Relaxed structures from a DFT study of these cases:
- H2O adsorbed on a full inhibitor layer of (dimethylamino)trimethylsilane (bound by SiMe3(NMe2) → SiC5H14N* + ½ H2; 2.0 per nm²) on bare W(110)
- the reaction C5H14NSi* + H2O → SiMe3(NMe2) + OH* at a full inhibitor layer of (dimethylamino)trimethylsilane (bound by SiMe3(NMe2) → SiC5H14N* + ½ H2; 2.0 per nm²) on bare W(110)

They can include metastable forms and reference structures, such as a clean host or a free molecule. Learned potentials proposed many of the starting structures, and made any amorphous part.

A slab (C15H44N3OSi3W84), relaxed in r2SCAN+rVV10 with the first 42 atoms held:
150
Lattice="12.9382 0 0 -5.9863 11.47 0 0 0 27.5" pbc="T T F"
W 3.862 0.273 6
W 11.586 0.819 6
W 6.373 1.365 6
W 1.159 1.912 6
W 8.883 2.458 6
W 3.669 3.004 6
W -1.545 3.55 6
W 6.179 4.096 6
W 0.965 4.643 6
W 8.69 5.189 6
W 3.476 5.735 6
W -1.738 6.281 6
W 5.986 6.827 6
W 0.772 7.374 6
W 8.497 7.92 6
W 3.283 8.466 6
W -1.931 9.012 6
W 5.793 9.558 6
W 0.579 10.104 6
W -4.635 10.651 6
W 3.09 11.197 6
W 0 0 8.235
W 7.724 0.546 8.235
W 2.51 1.092 8.235
W 10.235 1.639 8.235
W 5.021 2.185 8.235
W -0.193 2.731 8.235
W 7.531 3.277 8.235
W 2.317 3.823 8.235
W 10.042 4.37 8.235
W 4.828 4.916 8.235
W -0.386 5.462 8.235
W 7.338 6.008 8.235
W 2.124 6.554 8.235
W -3.09 7.101 8.235
W 4.635 7.647 8.235
W -0.579 8.193 8.235
W 7.145 8.739 8.235
W 1.931 9.285 8.235
W -3.283 9.832 8.235
W 4.441 10.378 8.235
W -0.772 10.924 8.235
W 5.806 9.55 10.442
W 3.87 0.268 10.471
W 11.588 0.827 10.477
W 6.37 1.377 10.463
W 1.166 1.918 10.477
W 8.886 2.458 10.489
W 3.668 2.987 10.469
W -1.546 3.549 10.469
W 6.181 4.113 10.471
W 0.954 4.637 10.474
W 8.681 5.183 10.488
W 3.471 5.724 10.461
W -1.747 6.262 10.486
W 5.979 6.831 10.467
W 0.776 7.386 10.478
W 8.489 7.906 10.474
W 3.28 8.473 10.477
W -1.932 9.013 10.466
W 0.585 10.11 10.487
W -4.623 10.669 10.475
W 3.074 11.188 10.475
W 0.033 0.031 12.617
W 10.278 1.655 12.628
W 5.066 2.175 12.604
W 2.294 3.858 12.634
W 4.783 4.92 12.606
W -0.417 5.479 12.627
W 2.112 6.568 12.617
W -3.116 7.086 12.63
W 4.592 7.671 12.594
W -0.59 8.189 12.624
W 7.133 8.771 12.599
W -3.269 9.811 12.611
W 4.438 10.358 12.611
W -0.732 10.909 12.611
W 7.774 0.51 12.675
W 2.54 1.07 12.739
W -0.172 2.716 12.703
W 7.543 3.262 12.656
W 9.98 4.375 12.741
W 7.295 6.065 12.732
W 1.891 9.228 12.816
C 9.422 0.263 14.315
H 4.257 10.904 14.492
C 0.874 3.44 14.575
H 1.95 3.847 14.63
C 8.826 3.804 14.641
H 7.73 3.458 14.663
H 9.979 1.125 14.779
H 4.71 1.693 15.025
N 2.655 1.194 15.121
H 0.375 4.281 15.081
H 5.034 5.847 15.09
N 7.132 6.117 15.12
H 6.671 11.35 15.147
H 9.283 2.991 15.211
H -2.923 7.35 15.163
N 1.965 9.299 15.212
H 6.116 7.962 15.274
H 7.88 8.102 15.264
H 3.652 3.061 15.387
H -1.643 3.568 15.448
H 5.958 4.357 15.372
H 2.713 7.334 15.394
H 3.956 8.591 15.407
H -0.143 9.523 15.411
H -3.949 10.646 15.351
H -2.201 10.901 15.385
H 0.449 7.866 15.525
H 6.002 0.304 15.594
C 3.808 2.001 15.578
C 5.915 5.423 15.601
C 7.044 7.504 15.632
Si 1.108 1.958 15.7
Si 2.377 11.015 15.689
C -3.162 11.313 15.707
Si 8.629 5.287 15.753
C 2.956 8.337 15.759
C 0.66 8.903 15.805
C -0.156 0.609 15.959
H -2.005 6.13 16.026
C -2.988 6.597 15.961
H 11.815 1.08 16.139
C 6.852 0.472 16.248
H 7.068 1.544 16.225
O -1.702 3.546 16.421
H 4.002 1.84 16.647
H -0.918 4.019 16.713
H 5.785 5.56 16.682
H 7.041 7.519 16.733
H -3.181 11.355 16.806
H 0.115 0.049 16.861
H -3.179 7.136 16.896
H 2.938 8.337 16.856
H 0.691 8.979 16.902
H 4.443 10.47 17.031
C 3.478 10.948 17.211
H 6.59 0.193 17.273
H 9.662 0.508 17.525
C 1.443 2.59 17.451
H 2.048 3.499 17.469
H 7.504 3.889 17.513
C 8.248 4.689 17.495
H 0.493 2.803 17.948
H 9.174 4.288 17.915
H 2.993 10.441 18.049
H 1.948 1.839 18.066
H 7.901 5.491 18.153

A slab (C15H44N3OSi3W84), relaxed in r2SCAN+rVV10 with the first 42 atoms held:
150
Lattice="12.9382 0 0 -5.9863 11.47 0 0 0 27.5" pbc="T T F"
W 3.862 0.273 6
W 11.586 0.819 6
W 6.373 1.365 6
W 1.159 1.912 6
W 8.883 2.458 6
W 3.669 3.004 6
W -1.545 3.55 6
W 6.179 4.096 6
W 0.965 4.643 6
W 8.69 5.189 6
W 3.476 5.735 6
W -1.738 6.281 6
W 5.986 6.827 6
W 0.772 7.374 6
W 8.497 7.92 6
W 3.283 8.466 6
W -1.931 9.012 6
W 5.793 9.558 6
W 0.579 10.104 6
W -4.635 10.651 6
W 3.09 11.197 6
W 0 0 8.235
W 7.724 0.546 8.235
W 2.51 1.092 8.235
W 10.235 1.639 8.235
W 5.021 2.185 8.235
W -0.193 2.731 8.235
W 7.531 3.277 8.235
W 2.317 3.823 8.235
W 10.042 4.37 8.235
W 4.828 4.916 8.235
W -0.386 5.462 8.235
W 7.338 6.008 8.235
W 2.124 6.554 8.235
W -3.09 7.101 8.235
W 4.635 7.647 8.235
W -0.579 8.193 8.235
W 7.145 8.739 8.235
W 1.931 9.285 8.235
W -3.283 9.832 8.235
W 4.441 10.378 8.235
W -0.772 10.924 8.235
W 5.804 9.548 10.437
W 3.87 0.271 10.47
W 11.59 0.829 10.473
W 6.373 1.38 10.463
W 1.165 1.916 10.482
W 8.886 2.46 10.488
W 3.66 2.991 10.483
W -1.544 3.563 10.469
W 6.181 4.11 10.477
W 0.954 4.629 10.486
W 8.68 5.184 10.488
W 3.466 5.718 10.468
W -1.751 6.266 10.47
W 5.978 6.826 10.468
W 0.773 7.382 10.475
W 8.486 7.904 10.47
W 3.279 8.474 10.472
W -1.933 9.015 10.461
W 0.59 10.113 10.483
W -4.624 10.666 10.471
W 3.077 11.189 10.474
W 0.037 0.006 12.612
W 10.292 1.654 12.617
W 5.076 2.172 12.616
W 4.78 4.904 12.615
W 2.135 6.555 12.594
W -3.136 7.099 12.615
W 4.6 7.669 12.594
W -0.606 8.223 12.595
W 7.129 8.762 12.6
W -3.277 9.797 12.612
W 4.438 10.349 12.605
W -0.721 10.918 12.603
W 7.78 0.509 12.677
W 2.562 1.051 12.725
W -0.169 2.697 12.707
W 7.56 3.255 12.667
W 2.275 3.847 12.687
W 9.981 4.398 12.73
W -0.435 5.499 12.671
W 7.299 6.058 12.737
W 1.889 9.22 12.817
C 9.452 0.26 14.307
H 4.29 10.9 14.477
H 10.021 1.129 14.747
C 0.829 3.135 14.683
H 7.906 3.224 14.69
C 8.909 3.794 14.669
H 1.718 3.835 14.812
O -0.318 5.913 14.92
H 4.763 1.667 15.013
H 4.973 5.809 15.019
N 2.751 1.02 15.127
H 6.761 11.1 15.083
H 9.532 3.059 15.199
H 0.009 3.67 15.181
H -1.206 5.682 15.234
N 7.071 6.055 15.151
N 1.979 9.325 15.222
H 5.874 4.303 15.311
H 0.316 5.303 15.329
H 6.094 7.92 15.274
H -3.739 10.439 15.292
H -2.006 10.784 15.305
H 3.612 2.945 15.42
H 2.674 7.34 15.394
H 7.855 8.015 15.37
H 3.949 8.561 15.415
H -0.114 9.623 15.423
H -2.744 7.065 15.494
H 6.082 0.377 15.641
C 3.85 1.896 15.587
C 5.826 5.364 15.561
H 0.418 7.952 15.571
Si 1.197 1.677 15.747
C 6.986 7.434 15.684
Si 2.432 11.026 15.697
C -2.978 11.136 15.658
Si 8.505 5.181 15.826
C 2.941 8.334 15.767
C 0.666 8.981 15.827
C -0.072 0.325 15.928
H 11.892 0.79 16.098
C 6.942 0.517 16.288
H 7.187 1.582 16.27
C -3.124 6.434 16.305
H 4.073 1.725 16.649
H 5.641 5.482 16.637
H -2.287 5.91 16.783
H 6.914 7.431 16.782
H -2.98 11.135 16.759
H -5.821 11.188 16.81
H 2.923 8.328 16.865
H 0.702 9.079 16.922
H 4.491 10.411 17.028
H -3.53 7.094 17.078
C 3.542 10.915 17.214
H 6.682 0.237 17.314
H 7.25 3.678 17.422
H 9.754 0.464 17.547
C 1.469 2.267 17.52
C 8.013 4.455 17.499
H 2.116 3.145 17.582
H 0.499 2.544 17.948
H 8.899 3.996 17.951
H 3.042 10.411 18.045
H 1.888 1.491 18.167
H 7.653 5.212 18.201

A slab (C15H42N3Si3W84), relaxed in r2SCAN+rVV10 with the first 42 atoms held:
147
Lattice="12.9382 0 0 -5.9863 11.47 0 0 0 27.5" pbc="T T F"
W 3.862 0.273 6
W 11.586 0.819 6
W 6.373 1.365 6
W 1.159 1.912 6
W 8.883 2.458 6
W 3.669 3.004 6
W -1.545 3.55 6
W 6.179 4.096 6
W 0.965 4.643 6
W 8.69 5.189 6
W 3.476 5.735 6
W -1.738 6.281 6
W 5.986 6.827 6
W 0.772 7.374 6
W 8.497 7.92 6
W 3.283 8.466 6
W -1.931 9.012 6
W 5.793 9.558 6
W 0.579 10.104 6
W -4.635 10.651 6
W 3.09 11.197 6
W 0 0 8.235
W 7.724 0.546 8.235
W 2.51 1.092 8.235
W 10.235 1.639 8.235
W 5.021 2.185 8.235
W -0.193 2.731 8.235
W 7.531 3.277 8.235
W 2.317 3.823 8.235
W 10.042 4.37 8.235
W 4.828 4.916 8.235
W -0.386 5.462 8.235
W 7.338 6.008 8.235
W 2.124 6.554 8.235
W -3.09 7.101 8.235
W 4.635 7.647 8.235
W -0.579 8.193 8.235
W 7.145 8.739 8.235
W 1.931 9.285 8.235
W -3.283 9.832 8.235
W 4.441 10.378 8.235
W -0.772 10.924 8.235
W 5.805 9.547 10.445
W 3.866 0.269 10.478
W 11.582 0.82 10.466
W 6.366 1.377 10.466
W 1.168 1.917 10.476
W 8.882 2.459 10.488
W 3.671 2.983 10.465
W -1.54 3.555 10.467
W 6.186 4.115 10.472
W 0.955 4.643 10.468
W 8.686 5.183 10.49
W 3.475 5.728 10.459
W -1.745 6.269 10.48
W 5.985 6.831 10.469
W 0.772 7.386 10.483
W 8.49 7.907 10.477
W 3.282 8.472 10.476
W -1.932 9.017 10.47
W 0.582 10.11 10.489
W -4.622 10.669 10.48
W 3.07 11.185 10.472
W 0.024 0.028 12.609
W 10.264 1.646 12.613
W 5.055 2.176 12.598
W 2.304 3.87 12.608
W 4.794 4.925 12.604
W 2.136 6.589 12.614
W -3.102 7.083 12.62
W 4.602 7.67 12.603
W -0.587 8.18 12.625
W 7.135 8.77 12.607
W -3.275 9.827 12.62
W 4.44 10.357 12.617
W -0.752 10.92 12.63
W 7.76 0.504 12.669
W -0.197 2.705 12.657
W 7.551 3.259 12.663
W 9.987 4.376 12.732
W -0.396 5.453 12.662
W 7.309 6.059 12.742
W 2.498 1.099 12.78
W 1.89 9.231 12.817
C 9.393 0.264 14.31
C 0.702 3.742 14.417
H 1.779 4.166 14.527
H 4.211 10.896 14.504
C 8.932 3.77 14.648
H 7.888 3.297 14.705
H 9.945 1.118 14.78
H 0.155 4.585 14.904
N 7.202 6.094 15.146
N 2.437 1.412 15.17
H 4.529 1.7 15.196
H 9.516 3.013 15.189
H 5.101 5.858 15.151
H -2.695 7.192 15.232
N 1.965 9.295 15.209
H 3.599 3.189 15.349
H 6.238 7.965 15.309
H 8.007 8.052 15.314
H 12.297 0.359 15.364
H 6.004 4.351 15.388
H 2.801 7.369 15.409
H 3.987 8.677 15.417
H -0.153 9.432 15.407
H 5.889 0.225 15.496
H 0.511 7.803 15.535
H -4.358 10.942 15.495
Si 0.929 2.332 15.648
C 5.981 5.412 15.64
H -2.598 11.045 15.583
C 3.636 2.143 15.651
C 7.15 7.478 15.672
Si 2.298 11.03 15.659
C 2.458 0.087 15.844
Si 8.684 5.239 15.755
C 2.997 8.384 15.768
C 0.677 8.85 15.806
C -2.867 6.459 16.03
C -0.448 1.152 16.092
H 6.889 1.514 16.135
H -1.928 5.906 16.136
C 6.72 0.433 16.167
H 11.571 1.736 16.192
H 3.728 2.07 16.742
H 5.875 5.533 16.726
H 7.137 7.482 16.772
H 2.408 0.204 16.937
H 2.972 8.392 16.865
H 0.705 8.937 16.902
H -3.048 7.009 16.96
H -0.236 0.699 17.067
H 4.343 10.617 17.081
H 6.449 0.153 17.19
H 2.027 3.99 17.202
C 3.345 11.037 17.223
C 1.291 3.189 17.29
H 9.455 0.608 17.54
H 7.566 3.792 17.494
C 8.31 4.592 17.489
H 0.357 3.64 17.642
H 9.234 4.18 17.907
H 2.86 10.506 18.047
H 1.626 2.498 18.07
H 7.973 5.375 18.174

A slab (C10H29N2OSi2W84), relaxed in r2SCAN+rVV10 with the first 42 atoms held:
128
Lattice="12.9382 0 0 -5.9863 11.47 0 0 0 27.5" pbc="T T F"
W 3.862 0.273 6
W 11.586 0.819 6
W 6.373 1.365 6
W 1.159 1.912 6
W 8.883 2.458 6
W 3.669 3.004 6
W -1.545 3.55 6
W 6.179 4.096 6
W 0.965 4.643 6
W 8.69 5.189 6
W 3.476 5.735 6
W -1.738 6.281 6
W 5.986 6.827 6
W 0.772 7.374 6
W 8.497 7.92 6
W 3.283 8.466 6
W -1.931 9.012 6
W 5.793 9.558 6
W 0.579 10.104 6
W -4.635 10.651 6
W 3.09 11.197 6
W 0 0 8.235
W 7.724 0.546 8.235
W 2.51 1.092 8.235
W 10.235 1.639 8.235
W 5.021 2.185 8.235
W -0.193 2.731 8.235
W 7.531 3.277 8.235
W 2.317 3.823 8.235
W 10.042 4.37 8.235
W 4.828 4.916 8.235
W -0.386 5.462 8.235
W 7.338 6.008 8.235
W 2.124 6.554 8.235
W -3.09 7.101 8.235
W 4.635 7.647 8.235
W -0.579 8.193 8.235
W 7.145 8.739 8.235
W 1.931 9.285 8.235
W -3.283 9.832 8.235
W 4.441 10.378 8.235
W -0.772 10.924 8.235
W 5.802 9.549 10.446
W 3.865 0.272 10.467
W 11.586 0.828 10.476
W 6.371 1.369 10.459
W 1.159 1.92 10.488
W 8.885 2.448 10.478
W 3.664 2.989 10.481
W -1.538 3.571 10.484
W 6.18 4.095 10.468
W 0.959 4.631 10.482
W 8.684 5.189 10.468
W 3.468 5.723 10.468
W -1.74 6.28 10.461
W 5.979 6.824 10.473
W 0.767 7.371 10.484
W 8.489 7.918 10.465
W 3.281 8.472 10.473
W -1.934 9.014 10.463
W 0.586 10.113 10.478
W -4.628 10.668 10.478
W 3.077 11.187 10.483
W 0.018 0.01 12.618
W 5.064 2.175 12.616
W 7.539 3.289 12.63
W 10.012 4.385 12.621
W 4.811 4.907 12.628
W 7.325 6.01 12.648
W 2.143 6.549 12.594
W -3.145 7.113 12.603
W 4.631 7.648 12.623
W -0.606 8.229 12.599
W 7.132 8.742 12.615
W -3.285 9.805 12.617
W 4.439 10.359 12.607
W -0.726 10.917 12.6
W 7.765 0.526 12.674
W 2.556 1.046 12.73
W 10.259 1.694 12.659
W -0.167 2.72 12.706
W 2.302 3.854 12.67
W -0.453 5.538 12.828
W 1.908 9.226 12.803
C 9.42 0.269 14.317
H 4.275 10.941 14.491
C 0.918 3.248 14.612
H 1.874 3.862 14.726
H 9.926 1.173 14.772
O -0.483 5.805 14.772
H 4.771 1.607 14.976
N 2.729 1.05 15.097
H 0.235 3.951 15.102
H -1.317 6.184 15.075
H 6.707 11.245 15.079
N 2.041 9.269 15.183
H 2.864 7.327 15.341
H -3.858 10.495 15.314
H -2.109 10.757 15.316
H 3.678 2.94 15.382
H 4.068 8.622 15.359
H -0.074 9.394 15.398
C 3.868 1.882 15.547
H 0.6 7.764 15.534
H 5.997 0.165 15.605
Si 1.201 1.798 15.714
C 3.075 8.335 15.71
Si 2.399 10.985 15.692
C -3.064 11.163 15.658
C 0.76 8.813 15.791
C -0.113 0.49 15.906
H 11.864 0.99 16.051
C 6.847 0.395 16.24
H 7.007 1.476 16.18
H 4.088 1.706 16.607
H 3.063 8.321 16.806
H -3.062 11.19 16.758
H -5.892 11.364 16.802
H 0.794 8.906 16.886
H 4.472 10.48 17.036
C 3.495 10.93 17.215
H 6.607 0.133 17.275
C 1.501 2.407 17.468
H 2.189 3.253 17.51
H 9.645 0.489 17.552
H 0.546 2.744 17.88
H 3.017 10.395 18.04
H 1.878 1.624 18.133

A slab (C10H29N2OSi2W84), relaxed in r2SCAN+rVV10 with the first 42 atoms held:
128
Lattice="12.9382 0 0 -5.9863 11.47 0 0 0 27.5" pbc="T T F"
W 3.862 0.273 6
W 11.586 0.819 6
W 6.373 1.366 6
W 1.159 1.912 6
W 8.883 2.458 6
W 3.669 3.004 6
W -1.545 3.55 6
W 6.18 4.096 6
W 0.966 4.643 6
W 8.69 5.189 6
W 3.476 5.735 6
W -1.738 6.281 6
W 5.986 6.827 6
W 0.772 7.374 6
W 8.497 7.92 6
W 3.283 8.466 6
W -1.931 9.012 6
W 5.793 9.558 6
W 0.579 10.104 6
W -4.635 10.651 6
W 3.09 11.197 6
W 0 0 8.235
W 7.724 0.546 8.235
W 2.51 1.092 8.235
W 10.235 1.639 8.235
W 5.021 2.185 8.235
W -0.193 2.731 8.235
W 7.531 3.277 8.235
W 2.317 3.823 8.235
W 10.042 4.37 8.235
W 4.828 4.916 8.235
W -0.386 5.462 8.235
W 7.338 6.008 8.235
W 2.124 6.554 8.235
W -3.09 7.1 8.235
W 4.635 7.647 8.235
W -0.579 8.193 8.235
W 7.145 8.739 8.235
W 1.931 9.285 8.235
W -3.283 9.832 8.235
W 4.442 10.378 8.235
W -0.772 10.924 8.235
W 5.802 9.549 10.443
W 3.864 0.267 10.472
W 11.587 0.83 10.473
W 6.363 1.363 10.463
W 1.162 1.918 10.48
W 8.877 2.447 10.475
W 3.666 2.985 10.475
W -1.545 3.554 10.467
W 6.18 4.097 10.465
W 0.959 4.63 10.473
W 8.684 5.185 10.461
W 3.473 5.727 10.464
W -1.733 6.281 10.481
W 5.981 6.825 10.471
W 0.772 7.388 10.493
W 8.493 7.919 10.469
W 3.281 8.476 10.475
W -1.928 9.016 10.475
W 0.579 10.103 10.491
W -4.625 10.671 10.479
W 3.076 11.19 10.482
W 0.013 0.03 12.613
W 10.252 1.709 12.649
W 5.049 2.171 12.603
W 7.534 3.296 12.624
W 2.301 3.866 12.638
W 10.003 4.387 12.634
W 4.818 4.909 12.629
W 2.19 6.568 12.594
W -3.187 7.108 12.592
W 4.641 7.657 12.629
W 7.139 8.755 12.61
W -3.277 9.819 12.624
W 4.443 10.367 12.603
W -0.735 10.889 12.625
W 7.754 0.52 12.668
W -0.179 2.732 12.701
W -0.436 5.467 12.672
W 7.314 6.002 12.654
W -0.567 8.201 12.697
W 2.523 1.074 12.754
W 1.915 9.214 12.833
C 9.425 0.308 14.295
O -0.563 6.797 14.34
H 4.268 10.975 14.487
C 0.815 3.519 14.563
H 1.853 4.012 14.635
H 9.943 1.218 14.732
H -1.435 6.661 14.742
H 4.665 1.647 15.046
N 2.591 1.237 15.127
H 0.236 4.3 15.078
H 12.521 0.069 15.237
N 2.142 9.332 15.237
H 3.664 3.07 15.355
H 3.119 7.464 15.391
H 4.221 8.843 15.354
H -4.1 10.719 15.408
H -2.342 10.9 15.433
H 5.955 0.127 15.524
C 3.774 2.01 15.577
H 0.038 9.313 15.557
Si 1.083 2.072 15.714
C 3.263 8.49 15.741
Si 2.393 11.076 15.685
C -3.284 11.36 15.744
H 0.841 7.765 15.787
C -0.262 0.819 16.022
C 0.934 8.836 15.951
H 11.733 1.358 16.142
H 6.889 1.512 16.058
C 6.783 0.428 16.162
H 3.946 1.872 16.652
H 3.287 8.494 16.837
H -3.297 11.432 16.841
H -0.056 0.289 16.958
H 1.018 9.028 17.03
H 4.447 10.746 17.109
H 6.541 0.198 17.205
C 3.439 11.141 17.243
C 1.44 2.775 17.423
H 2.155 3.6 17.404
H 9.516 0.717 17.552
H 0.503 3.165 17.832
H 1.806 2.021 18.126
H 2.965 10.603 18.069
